Relaxed structures from a DFT study of gaseous TaO(OMe)2; name: dimethoxooxotantalum

They can include metastable forms and fragments. An ion may have rearranged or come apart. Learned potentials proposed many of the starting structures.

The neutral form of TaO(OMe)2 (2 C, 6 H, 3 O and 1 Ta atoms, doublet), relaxed in ωB97X-D3(BJ):
12
pbc="F F F"
Ta 0.481 0.586 -0.021
O 1.749 0.763 -1.178
C -2.103 1.332 -1.723
O -1.26 0.993 -0.647
H -1.517 1.574 -2.614
H -2.71 2.198 -1.447
H -2.767 0.493 -1.947
C 1.663 -1.628 1.935
O 0.821 -0.646 1.378
H 2.616 -1.672 1.4
H 1.174 -2.605 1.88
H 1.852 -1.388 2.984

The cation of TaO(OMe)2 (2 C, 6 H, 3 O and 1 Ta atoms, charge +1, singlet), relaxed in ωB97X-D3(BJ):
12
pbc="F F F"
Ta -0.562 0.624 1.156
O -2.109 0.172 0.632
C 0.451 -2.343 1.076
O 0.395 -0.927 1.319
H 1.182 -2.523 0.289
H -0.538 -2.694 0.779
H 0.768 -2.824 2.001
C 0.074 2.128 -1.529
O 0.162 1.645 -0.178
H 0.842 1.628 -2.117
H 0.256 3.202 -1.508
H -0.92 1.913 -1.921

The anion of TaO(OMe)2 (2 C, 6 H, 3 O and 1 Ta atoms, charge -1, singlet), relaxed in ωB97X-D3(BJ):
12
pbc="F F F"
Ta 0.151 0.226 0.02
O 1.111 1.681 0.133
C 2.259 -1.626 -1.373
O 1.032 -1.298 -0.805
H 2.753 -2.415 -0.788
H 2.118 -2.001 -2.397
H 2.937 -0.764 -1.418
C -2.494 1.271 1.344
O -1.652 0.348 0.733
H -2.02 2.256 1.45
H -3.413 1.4 0.754
H -2.782 0.924 2.347
